Relaxed structures from a DFT study of a Si dangling bond (backed by three Si, a centre of the Pb family) near the interface of SiO2 on Si(001) (model 3)

They can include metastable forms and reference structures, such as a clean host or a free molecule. Learned potentials proposed many of the starting structures, and made any amorphous part.

A reaction's end (H7O69Si133, net moment 1 μB), relaxed in r2SCAN:
209
Lattice="10.8886 0 0 0 10.8886 0 0.5359 0.1607 30.0152" pbc="T T T"
O 2.818 8.204 0.131
O 8.326 2.718 0.226
Si 4.4 4.12 0.617
Si 1.661 7.114 0.585
Si 3.937 9.327 0.606
Si 1.291 1.298 0.698
Si 7.457 7.39 0.75
Si 9.145 9.111 0.727
Si 7.253 1.576 0.752
Si 9.44 3.788 0.812
Si 2.822 5.424 1.831
Si 8.33 5.532 1.949
Si 5.583 8.223 1.924
Si 2.837 0.047 1.95
Si 5.681 2.785 2.037
Si 0.097 8.22 1.951
Si 8.305 10.858 2.077
Si 0.051 2.633 2.157
Si 4.227 6.775 3.244
Si 4.235 1.399 3.31
Si 1.495 4.101 3.306
Si 1.464 9.581 3.328
Si 6.99 4.177 3.381
Si 9.722 6.803 3.359
Si 6.848 9.579 3.391
Si 9.638 1.28 3.499
Si 2.86 8.166 4.618
Si 5.54 0.055 4.747
Si 2.864 2.752 4.675
Si 8.3 2.751 4.741
Si 0.17 5.447 4.721
Si 5.566 5.483 4.704
Si 8.287 8.181 4.673
Si 0.153 10.861 4.798
Si 4.184 9.53 6.044
Si 1.512 1.389 6.074
Si 6.924 1.406 6.094
Si 4.218 4.108 6.06
Si 9.689 4.088 6.082
Si 1.528 6.829 6.05
Si 6.938 6.837 6.065
Si 9.639 9.509 6.094
Si 0.149 2.729 7.448
Si 5.572 2.762 7.439
Si 2.871 5.471 7.431
Si 8.307 5.455 7.411
Si 0.139 8.159 7.421
Si 5.568 8.199 7.42
Si 2.85 10.897 7.422
Si 8.295 10.912 7.436
Si 4.21 1.384 8.767
Si 9.662 1.374 8.813
Si 1.515 4.094 8.791
Si 6.954 4.109 8.796
Si 4.229 6.834 8.806
Si 9.676 6.797 8.778
Si 1.483 9.537 8.782
Si 6.919 9.563 8.792
Si 5.556 0.056 10.141
Si 11.033 5.436 10.141
Si 8.295 8.165 10.103
Si 2.88 2.737 10.151
Si 8.299 2.746 10.176
Si 5.604 5.469 10.158
Si 2.848 8.198 10.159
Si 11.029 10.89 10.16
Si 1.525 1.368 11.505
Si 6.891 1.411 11.531
Si 4.256 4.097 11.517
Si 9.684 4.101 11.534
Si 1.509 6.782 11.501
Si 6.97 6.828 11.519
Si 9.639 9.505 11.471
Si 4.197 9.601 11.508
Si 10.967 8.097 12.815
Si 5.586 8.237 12.802
Si 8.238 10.857 12.787
Si 11.069 2.724 12.852
Si 2.917 5.457 12.871
Si 8.328 5.467 12.909
Si 2.858 10.938 12.936
Si 5.574 2.788 12.97
Si 9.613 1.326 14.061
Si 1.437 9.446 14.112
Si 1.572 4.071 14.221
Si 4.286 6.897 14.184
Si 6.907 9.542 14.228
Si 6.975 4.175 14.335
Si 9.669 6.804 14.322
Si 4.211 1.428 14.365
Si 10.896 10.758 15.38
Si 8.387 2.689 15.522
Si 2.82 8.184 15.506
Si 11.11 5.405 15.587
Si 5.767 5.776 15.643
Si 8.264 8.208 15.631
Si 5.6 10.922 15.649
Si 3.056 2.986 15.752
O 1.087 0.866 16.113
Si 10.125 3.65 16.773
Si 4.049 9.627 16.821
Si 7.273 1.165 16.915
Si 4.221 4.646 16.861
Si 1.795 6.581 16.892
Si 9.406 9.77 16.893
Si 0.836 2.005 17.238
O 2.35 2.61 17.245
Si 6.913 7.15 17.247
O 3.016 5.623 17.426
O 8.354 10.923 17.428
O 5.016 4.026 18.138
H 9.723 4.025 18.143
O 6.75 2.007 18.214
O 1.079 7.225 18.207
O 9.994 9.01 18.224
Si 5.378 8.573 18.375
O 11.2 1.224 18.556
Si 6.309 3.415 18.879
O 7.556 4.463 18.902
O 9.561 6.45 18.94
Si 10.615 7.694 18.949
Si 7.985 6.031 19.119
O 5.994 9.844 19.237
H 2.619 9.181 19.448
O 4.77 7.542 19.511
H 2.65 9.859 19.749
Si 10.889 1.265 20.139
O 5.834 3.125 20.38
O 11.026 8.147 20.447
O 9.296 1.201 20.482
O 0.637 2.636 20.675
O 7.72 6.329 20.709
Si 5.642 10.419 20.718
O 4.637 0.796 20.751
O 0.657 10.813 20.785
O 3.238 2.969 21
Si 4.564 7.681 21.121
Si 4.7 2.348 21.223
O 1.585 4.985 21.39
Si 10.902 9.454 21.396
O 7.013 10.935 21.375
O 3.039 7.277 21.47
O 4.935 9.207 21.54
Si 8.576 0.273 21.614
Si 1.768 3.366 21.559
O 9.316 9.72 21.626
O 5.513 6.681 21.956
Si 7.007 6.11 22.155
Si 2.333 6.088 22.308
O 6.979 4.55 22.616
O 5.194 2.525 22.759
O 0.756 9.18 22.795
O 8.758 0.977 23.049
O 1.512 2.847 23.065
O 3.475 5.255 23.099
O 7.707 6.959 23.346
O 1.353 6.71 23.424
Si 6.197 3.5 23.585
H 1.974 3.253 23.806
Si 0.657 8.065 23.956
O 10.016 7.724 24.255
O 7.202 2.564 24.435
Si 8.091 1.212 24.494
Si 3.919 5.126 24.637
O 5.338 4.367 24.651
Si 8.572 7.208 24.691
O 7.187 10.802 24.901
O 2.745 4.213 25.295
O 4.043 6.58 25.317
O 1.346 8.616 25.291
O 9.312 1.438 25.529
O 8.705 5.805 25.506
O 7.947 8.361 25.654
O 5.433 8.837 25.709
H 2.828 10.596 25.834
Si 6.882 9.558 25.904
O 0.755 2.697 26.149
Si 4.541 7.667 26.411
Si 2.144 9.442 26.428
Si 10.155 2.241 26.641
Si 2.035 3.574 26.599
O 9.354 3.614 26.985
Si 8.966 5.192 26.983
O 3.247 8.405 27.051
O 3.122 2.622 27.319
O 5.294 4.159 27.406
O 6.934 10.186 27.405
O 5.403 6.84 27.518
O 1.637 4.793 27.573
O 1.106 9.977 27.551
O 5.38 1.451 27.719
O 10.186 6.037 27.671
O 7.606 5.369 27.83
O 10.357 1.202 27.875
Si 4.573 2.823 27.997
Si 6.021 5.452 28.089
Si 6.157 0.235 28.472
Si 0.58 5.539 28.537
Si 11.026 10.777 28.568
O 9.917 9.748 29.164
O 1.376 6.74 29.271
H 7.706 7.315 29.332
O 5.1 10.196 29.279
O 7.217 0.932 29.466
O 4.419 3.114 29.586
O 10.912 4.458 29.593
H 2.344 2.39 29.708
O 5.758 5.367 29.693
O 0.951 0.343 29.887

A reaction's end (H7O69Si133, net moment 1 μB), relaxed in r2SCAN under constraints:
209
Lattice="10.8886 0 0 0 10.8886 0 0.5359 0.1607 30.0152" pbc="T T T"
O 2.814 8.192 0.145
O 8.321 2.706 0.237
Si 4.404 4.107 0.627
Si 1.659 7.1 0.598
Si 3.934 9.314 0.62
Si 1.29 1.285 0.711
Si 9.143 9.1 0.738
Si 7.25 1.564 0.766
Si 9.436 3.775 0.823
Si 7.454 7.378 0.76
Si 2.821 5.41 1.84
Si 5.579 8.209 1.936
Si 2.834 0.035 1.965
Si 8.326 5.519 1.96
Si 0.093 8.207 1.962
Si 5.678 2.772 2.051
Si 8.301 10.845 2.09
Si 0.045 2.618 2.168
Si 4.23 1.387 3.324
Si 1.49 4.087 3.315
Si 4.222 6.762 3.256
Si 1.458 9.568 3.341
Si 6.986 4.165 3.393
Si 9.716 6.791 3.371
Si 6.842 9.566 3.403
Si 9.631 1.267 3.512
Si 2.853 8.153 4.63
Si 2.857 2.739 4.688
Si 0.164 5.433 4.731
Si 5.559 5.469 4.717
Si 8.28 8.167 4.685
Si 5.533 0.041 4.76
Si 8.293 2.738 4.754
Si 0.145 10.847 4.811
Si 1.503 1.376 6.087
Si 6.915 1.393 6.106
Si 4.21 4.095 6.072
Si 9.681 4.076 6.094
Si 1.52 6.815 6.061
Si 6.93 6.824 6.077
Si 4.174 9.518 6.058
Si 9.63 9.496 6.106
Si 8.297 5.442 7.424
Si 2.861 5.458 7.443
Si 11.018 8.144 7.432
Si 5.558 8.186 7.432
Si 2.838 10.884 7.436
Si 8.285 10.899 7.448
Si 0.138 2.716 7.461
Si 5.561 2.748 7.452
Si 4.198 1.372 8.78
Si 9.65 1.361 8.826
Si 1.504 4.081 8.803
Si 6.942 4.095 8.808
Si 4.218 6.82 8.819
Si 9.666 6.784 8.79
Si 1.47 9.524 8.796
Si 6.908 9.55 8.804
Si 8.284 8.151 10.114
Si 2.867 2.725 10.164
Si 8.285 2.732 10.189
Si 11.022 5.423 10.154
Si 5.593 5.455 10.171
Si 2.837 8.185 10.17
Si 5.542 10.93 10.153
Si 11.013 10.876 10.174
Si 1.511 1.354 11.516
Si 6.872 1.398 11.544
Si 4.24 4.085 11.531
Si 9.671 4.087 11.545
Si 1.496 6.773 11.513
Si 6.958 6.814 11.529
Si 9.618 9.495 11.487
Si 4.185 9.586 11.522
Si 10.953 8.088 12.825
Si 5.576 8.22 12.814
Si 8.21 10.842 12.804
Si 11.053 2.707 12.862
Si 2.903 5.448 12.884
Si 8.316 5.453 12.92
Si 2.845 10.925 12.947
Si 5.556 2.774 12.985
Si 9.592 1.309 14.069
Si 1.423 9.433 14.125
Si 1.558 4.057 14.226
Si 4.278 6.883 14.199
Si 6.961 4.159 14.344
Si 9.658 6.794 14.329
Si 6.885 9.525 14.252
Si 4.194 1.411 14.383
Si 10.879 10.748 15.389
Si 8.367 2.673 15.53
Si 2.808 8.164 15.508
Si 11.096 5.393 15.589
Si 8.259 8.196 15.643
Si 5.759 5.757 15.657
Si 5.578 10.903 15.672
Si 3.038 2.978 15.761
O 1.062 0.884 16.096
Si 10.097 3.65 16.776
Si 7.257 1.15 16.93
Si 4.212 4.629 16.876
Si 1.785 6.562 16.891
Si 4.003 9.616 16.87
Si 9.398 9.759 16.912
Si 0.803 2.01 17.234
O 2.315 2.62 17.25
Si 6.909 7.135 17.256
O 3.008 5.611 17.432
O 8.337 10.906 17.442
H 3.084 10.553 17.591
H 9.699 4.025 18.145
O 6.74 1.995 18.23
O 5.001 4.007 18.159
O 1.069 7.218 18.199
O 9.981 8.998 18.246
Si 5.37 8.539 18.384
O 11.144 1.214 18.535
Si 6.302 3.404 18.894
O 7.546 4.455 18.907
O 9.556 6.432 18.942
Si 10.611 7.674 18.954
Si 7.979 6.02 19.126
H 2.838 0.73 19.159
O 5.969 9.824 19.243
O 4.765 7.511 19.525
Si 10.91 1.217 20.13
O 5.849 3.12 20.403
O 9.325 1.157 20.513
O 11.035 8.104 20.455
O 0.676 2.578 20.672
O 7.719 6.321 20.717
Si 5.656 10.383 20.739
O 0.695 10.751 20.731
O 4.687 0.782 20.81
O 3.264 2.947 21.036
Si 4.558 7.649 21.133
Si 4.73 2.337 21.26
O 1.588 4.943 21.406
Si 10.943 9.417 21.397
O 7.05 10.847 21.383
O 3.033 7.243 21.478
O 4.917 9.18 21.546
Si 8.602 0.231 21.642
Si 1.782 3.324 21.574
O 9.368 9.695 21.676
O 5.514 6.659 21.972
Si 7.015 6.104 22.168
Si 2.33 6.053 22.319
O 7.004 4.547 22.64
O 5.226 2.523 22.793
O 0.816 9.15 22.788
O 8.745 0.963 23.067
O 1.512 2.806 23.078
O 3.478 5.232 23.113
O 1.347 6.674 23.435
O 7.713 6.965 23.352
Si 6.222 3.504 23.615
H 1.969 3.215 23.82
Si 0.675 8.046 23.958
O 10.025 7.737 24.247
Si 8.094 1.204 24.517
O 7.224 2.57 24.471
O 5.356 4.377 24.67
Si 3.926 5.116 24.651
Si 8.586 7.213 24.693
O 7.18 10.802 24.925
O 2.759 4.194 25.312
O 4.035 6.573 25.327
O 1.36 8.591 25.298
O 9.324 1.416 25.544
O 8.724 5.808 25.507
O 7.959 8.36 25.66
O 5.44 8.82 25.721
H 2.825 10.584 25.842
Si 6.885 9.548 25.92
O 0.762 2.684 26.157
Si 4.541 7.655 26.423
Si 2.146 9.428 26.436
Si 2.041 3.559 26.613
Si 10.162 2.23 26.651
O 9.36 3.606 26.983
Si 8.972 5.186 26.983
O 3.252 8.399 27.066
O 3.122 2.604 27.338
O 5.296 4.14 27.416
O 6.936 10.166 27.424
O 5.399 6.822 27.529
O 1.638 4.778 27.585
O 1.099 9.962 27.552
O 5.381 1.433 27.73
O 10.189 6.026 27.681
O 7.607 5.359 27.823
O 10.364 1.198 27.892
Si 4.576 2.805 28.011
Si 6.024 5.435 28.095
Si 6.156 0.218 28.487
Si 0.58 5.525 28.549
Si 11.029 10.766 28.577
O 9.918 9.741 29.176
O 1.375 6.725 29.283
H 7.702 7.301 29.342
O 5.097 10.182 29.294
O 7.214 0.918 29.481
O 4.425 3.097 29.599
O 10.909 4.445 29.603
H 2.344 2.386 29.728
O 5.767 5.348 29.701
O 0.964 0.326 29.891

A reaction's end (H7O69Si133, net moment 1 μB), relaxed in r2SCAN:
209
Lattice="10.8886 0 0 0 10.8886 0 0.5359 0.1607 30.0152" pbc="T T T"
O 2.816 8.205 0.138
O 8.324 2.718 0.233
Si 4.399 4.121 0.623
Si 1.66 7.114 0.592
Si 3.936 9.328 0.613
Si 1.289 1.299 0.705
Si 9.143 9.112 0.734
Si 7.252 1.577 0.759
Si 9.438 3.789 0.819
Si 7.456 7.391 0.757
Si 2.82 5.425 1.837
Si 5.581 8.223 1.931
Si 2.836 0.048 1.957
Si 5.68 2.786 2.043
Si 8.328 5.533 1.956
Si 0.095 8.221 1.958
Si 8.303 10.859 2.084
Si 0.049 2.634 2.164
Si 4.233 1.399 3.317
Si 1.493 4.101 3.312
Si 4.226 6.776 3.25
Si 1.462 9.581 3.335
Si 6.989 4.177 3.388
Si 9.72 6.804 3.366
Si 6.846 9.579 3.398
Si 9.636 1.28 3.506
Si 2.858 8.167 4.625
Si 2.862 2.753 4.682
Si 8.299 2.752 4.748
Si 0.168 5.448 4.728
Si 5.564 5.483 4.711
Si 8.285 8.181 4.68
Si 5.539 0.056 4.754
Si 0.151 10.861 4.805
Si 1.51 1.389 6.081
Si 6.922 1.407 6.101
Si 4.216 4.109 6.067
Si 9.687 4.089 6.089
Si 1.526 6.829 6.057
Si 6.936 6.837 6.072
Si 4.182 9.531 6.051
Si 9.637 9.509 6.1
Si 5.569 2.763 7.446
Si 2.869 5.472 7.439
Si 8.305 5.456 7.418
Si 0.137 8.159 7.428
Si 5.566 8.2 7.427
Si 2.848 10.897 7.429
Si 8.293 10.913 7.443
Si 0.147 2.73 7.455
Si 4.208 1.385 8.774
Si 9.66 1.374 8.82
Si 1.512 4.095 8.798
Si 6.951 4.109 8.803
Si 4.227 6.834 8.813
Si 9.674 6.798 8.785
Si 1.481 9.538 8.789
Si 6.917 9.563 8.799
Si 5.554 0.057 10.148
Si 11.031 5.437 10.148
Si 8.293 8.166 10.11
Si 2.878 2.738 10.158
Si 8.297 2.747 10.183
Si 5.602 5.47 10.165
Si 2.846 8.198 10.166
Si 11.027 10.891 10.167
Si 1.522 1.369 11.512
Si 6.888 1.412 11.538
Si 4.253 4.098 11.524
Si 9.682 4.102 11.541
Si 1.507 6.783 11.509
Si 6.967 6.829 11.526
Si 9.637 9.506 11.478
Si 4.195 9.602 11.515
Si 10.965 8.098 12.822
Si 5.584 8.238 12.809
Si 8.236 10.858 12.794
Si 11.066 2.725 12.859
Si 2.914 5.457 12.878
Si 8.326 5.468 12.916
Si 2.856 10.939 12.943
Si 5.572 2.789 12.977
Si 9.611 1.327 14.068
Si 1.435 9.447 14.119
Si 1.57 4.072 14.228
Si 4.284 6.898 14.191
Si 6.905 9.543 14.235
Si 6.973 4.175 14.342
Si 9.667 6.805 14.329
Si 4.208 1.429 14.373
Si 10.893 10.759 15.387
Si 8.384 2.69 15.529
Si 2.818 8.185 15.513
Si 11.108 5.406 15.594
Si 8.261 8.209 15.638
Si 5.765 5.777 15.65
Si 5.598 10.923 15.657
Si 3.053 2.987 15.759
O 1.085 0.867 16.119
Si 10.122 3.651 16.78
Si 4.048 9.628 16.829
Si 7.271 1.167 16.922
Si 4.219 4.648 16.868
Si 1.793 6.582 16.899
Si 9.404 9.772 16.9
Si 0.834 2.007 17.245
O 2.347 2.611 17.252
Si 6.912 7.151 17.254
O 3.014 5.624 17.433
O 8.352 10.924 17.436
O 5.014 4.027 18.146
H 9.72 4.026 18.15
O 6.747 2.009 18.221
O 1.077 7.227 18.214
O 9.992 9.011 18.231
Si 5.376 8.573 18.382
O 11.197 1.225 18.562
Si 6.306 3.416 18.886
O 7.554 4.464 18.91
O 9.559 6.451 18.947
Si 10.613 7.695 18.956
Si 7.983 6.032 19.127
O 5.992 9.844 19.245
O 4.768 7.542 19.518
H 2.62 9.192 19.46
H 2.651 9.873 19.756
Si 10.887 1.266 20.145
O 5.832 3.125 20.388
O 9.294 1.202 20.49
O 11.024 8.149 20.454
O 0.634 2.637 20.681
O 7.718 6.33 20.717
Si 5.64 10.419 20.726
O 4.635 0.795 20.76
O 0.655 10.815 20.791
O 3.235 2.968 21.008
Si 4.563 7.681 21.128
Si 4.698 2.348 21.231
O 1.584 4.986 21.395
Si 10.901 9.455 21.403
O 7.012 10.935 21.383
O 3.038 7.278 21.477
O 4.935 9.206 21.548
Si 8.575 0.274 21.622
Si 1.765 3.366 21.566
O 9.315 9.722 21.635
O 5.511 6.679 21.962
Si 7.005 6.11 22.163
Si 2.331 6.089 22.314
O 6.978 4.55 22.623
O 5.193 2.526 22.766
O 0.756 9.181 22.801
O 8.756 0.98 23.057
O 1.507 2.85 23.072
O 3.472 5.256 23.105
O 1.35 6.71 23.43
O 7.704 6.96 23.354
Si 6.196 3.501 23.592
H 1.97 3.255 23.813
Si 0.655 8.066 23.962
O 10.013 7.727 24.259
O 7.2 2.565 24.443
Si 8.089 1.214 24.502
Si 3.917 5.127 24.643
O 5.337 4.368 24.657
Si 8.571 7.21 24.697
O 7.186 10.802 24.908
O 2.743 4.214 25.302
O 4.041 6.581 25.323
O 1.343 8.615 25.298
O 9.311 1.438 25.536
O 8.705 5.806 25.512
O 7.946 8.361 25.661
O 5.431 8.837 25.715
H 2.826 10.596 25.84
Si 6.88 9.558 25.911
O 0.754 2.698 26.156
Si 4.539 7.667 26.418
Si 2.142 9.442 26.434
Si 10.154 2.242 26.648
Si 2.034 3.574 26.606
O 9.353 3.615 26.991
Si 8.965 5.193 26.989
O 3.246 8.406 27.057
O 3.121 2.622 27.326
O 5.292 4.159 27.412
O 6.933 10.186 27.412
O 5.4 6.841 27.525
O 1.635 4.793 27.58
O 1.104 9.978 27.557
O 5.378 1.451 27.726
O 10.184 6.038 27.677
O 7.604 5.37 27.835
O 10.356 1.203 27.882
Si 4.572 2.824 28.004
Si 6.019 5.452 28.095
Si 6.155 0.235 28.479
Si 0.579 5.54 28.544
Si 11.025 10.778 28.575
O 9.916 9.749 29.171
O 1.374 6.74 29.278
H 7.705 7.315 29.338
O 5.098 10.196 29.286
O 7.215 0.932 29.473
O 4.418 3.115 29.592
O 10.911 4.459 29.6
H 2.343 2.392 29.716
O 5.757 5.368 29.699
O 0.951 0.344 29.893

A reaction's end (H7O69Si133, net moment 1 μB), relaxed in r2SCAN:
209
Lattice="10.8886 0 0 0 10.8886 0 0.5359 0.1607 30.0152" pbc="T T T"
O 2.814 8.204 0.14
O 8.322 2.717 0.232
Si 4.4 4.12 0.623
Si 1.659 7.112 0.594
Si 3.933 9.327 0.613
Si 1.287 1.3 0.705
Si 9.141 9.112 0.732
Si 7.25 1.576 0.761
Si 9.436 3.787 0.819
Si 7.452 7.392 0.755
Si 2.819 5.423 1.837
Si 5.577 8.223 1.931
Si 2.832 0.047 1.957
Si 5.677 2.784 2.045
Si 8.325 5.532 1.953
Si 0.092 8.219 1.956
Si 8.3 10.857 2.085
Si 0.044 2.631 2.166
Si 4.228 1.399 3.317
Si 1.488 4.1 3.312
Si 4.221 6.776 3.251
Si 1.456 9.581 3.334
Si 6.984 4.178 3.387
Si 9.714 6.803 3.365
Si 6.84 9.579 3.399
Si 9.63 1.279 3.508
Si 2.851 8.166 4.625
Si 2.856 2.751 4.681
Si 8.291 2.751 4.749
Si 0.161 5.447 4.727
Si 5.558 5.482 4.711
Si 8.279 8.18 4.679
Si 5.53 0.055 4.756
Si 0.145 10.859 4.805
Si 1.502 1.389 6.08
Si 6.913 1.407 6.102
Si 4.208 4.107 6.064
Si 9.679 4.089 6.09
Si 1.518 6.829 6.057
Si 6.928 6.837 6.071
Si 4.172 9.53 6.052
Si 9.63 9.508 6.099
Si 5.559 2.763 7.447
Si 2.861 5.468 7.436
Si 8.294 5.456 7.42
Si 5.556 8.198 7.426
Si 11.016 8.158 7.429
Si 2.834 10.897 7.431
Si 8.284 10.911 7.44
Si 0.138 2.728 7.454
Si 4.197 1.384 8.773
Si 9.648 1.374 8.817
Si 1.503 4.092 8.795
Si 6.938 4.112 8.806
Si 4.217 6.83 8.81
Si 9.663 6.797 8.788
Si 1.466 9.538 8.793
Si 6.908 9.561 8.797
Si 11.022 5.435 10.147
Si 8.279 8.164 10.115
Si 5.544 10.942 10.143
Si 2.866 2.735 10.157
Si 8.284 2.745 10.178
Si 5.589 5.474 10.173
Si 2.835 8.193 10.159
Si 11.003 10.888 10.171
Si 1.507 1.364 11.505
Si 6.875 1.41 11.532
Si 4.237 4.096 11.525
Si 9.669 4.1 11.534
Si 1.495 6.785 11.505
Si 6.957 6.834 11.54
Si 9.608 9.506 11.492
Si 4.19 9.59 11.503
Si 10.948 8.095 12.821
Si 5.574 8.254 12.831
Si 8.191 10.855 12.815
Si 11.048 2.721 12.851
Si 2.9 5.461 12.877
Si 8.318 5.463 12.92
Si 2.845 10.918 12.917
Si 5.56 2.78 12.969
Si 9.598 1.314 14.059
Si 1.437 9.428 14.112
Si 1.536 4.084 14.214
Si 4.285 6.886 14.194
Si 4.165 1.429 14.332
Si 6.965 4.16 14.338
Si 9.649 6.812 14.333
Si 6.862 9.57 14.286
Si 10.902 10.755 15.365
Si 8.381 2.678 15.521
Si 2.801 8.139 15.504
Si 11.084 5.401 15.599
Si 5.777 5.769 15.647
Si 8.249 8.23 15.643
Si 3.031 2.994 15.708
Si 5.399 0.226 15.949
O 1.073 0.898 16.074
Si 10.104 3.647 16.783
Si 4.242 4.605 16.84
Si 1.806 6.529 16.901
Si 3.898 9.575 16.943
Si 9.451 9.752 16.899
H 4.798 1.239 16.976
Si 7.35 1.163 16.993
Si 0.831 2.016 17.222
O 2.337 2.632 17.212
Si 6.914 7.155 17.252
O 3.042 5.582 17.423
O 8.431 10.916 17.467
H 2.9 10.357 17.727
O 5.068 3.934 18.076
H 9.691 4.018 18.149
O 1.113 7.168 18.229
O 10.062 8.986 18.213
O 6.925 2.014 18.321
Si 5.36 8.529 18.382
O 0.337 1.215 18.54
Si 6.356 3.416 18.893
O 7.563 4.505 18.921
O 9.573 6.454 18.96
Si 10.657 7.67 18.959
Si 7.99 6.066 19.137
O 5.968 9.832 19.211
O 4.804 7.5 19.547
Si 10.936 1.236 20.126
O 5.838 3.175 20.389
O 9.346 1.171 20.486
O 11.072 8.125 20.454
O 4.689 0.818 20.738
O 0.673 2.609 20.671
O 7.715 6.371 20.724
Si 5.656 10.416 20.698
O 0.72 10.776 20.743
O 3.259 2.969 21.018
Si 4.573 7.68 21.147
Si 4.728 2.364 21.227
O 7.054 10.879 21.337
O 1.594 4.975 21.398
Si 10.955 9.439 21.392
O 3.046 7.274 21.485
O 4.916 9.225 21.523
Si 8.608 0.246 21.607
Si 1.783 3.355 21.566
O 9.372 9.707 21.637
O 5.525 6.713 22.016
Si 7.023 6.136 22.178
Si 2.338 6.081 22.316
O 6.998 4.574 22.631
O 5.228 2.531 22.762
O 0.803 9.175 22.797
O 8.748 0.964 23.041
O 1.517 2.838 23.071
O 3.483 5.25 23.106
O 1.356 6.699 23.433
O 7.743 6.981 23.358
Si 6.221 3.513 23.591
H 1.974 3.247 23.813
Si 0.686 8.068 23.964
O 10.044 7.75 24.282
O 7.227 2.575 24.439
Si 8.1 1.212 24.491
Si 3.93 5.125 24.644
O 5.352 4.37 24.658
Si 8.599 7.226 24.707
O 7.19 10.81 24.911
O 2.757 4.211 25.305
O 4.049 6.579 25.326
O 1.39 8.618 25.292
O 9.329 1.433 25.517
O 8.723 5.816 25.514
O 7.966 8.373 25.67
O 5.447 8.832 25.71
Si 6.891 9.562 25.913
H 2.848 10.607 25.867
O 0.765 2.695 26.148
Si 4.554 7.665 26.418
Si 2.165 9.445 26.443
Si 10.164 2.237 26.635
Si 2.042 3.571 26.604
O 9.363 3.61 26.978
Si 8.975 5.189 26.986
O 3.268 8.408 27.067
O 3.124 2.617 27.328
O 5.295 4.156 27.412
O 6.934 10.186 27.415
O 5.417 6.837 27.523
O 1.639 4.787 27.58
O 1.11 9.966 27.558
O 5.381 1.45 27.726
O 10.19 6.033 27.683
O 7.612 5.357 27.833
O 10.363 1.196 27.869
Si 4.575 2.821 28.005
Si 6.028 5.446 28.094
Si 6.156 0.234 28.481
Si 0.584 5.533 28.547
Si 11.029 10.774 28.57
O 9.917 9.75 29.169
O 1.379 6.735 29.279
H 7.697 7.317 29.336
O 5.097 10.196 29.287
O 7.215 0.93 29.476
O 4.42 3.113 29.593
O 10.915 4.453 29.603
H 2.342 2.398 29.722
O 5.763 5.363 29.699
O 0.953 0.346 29.887
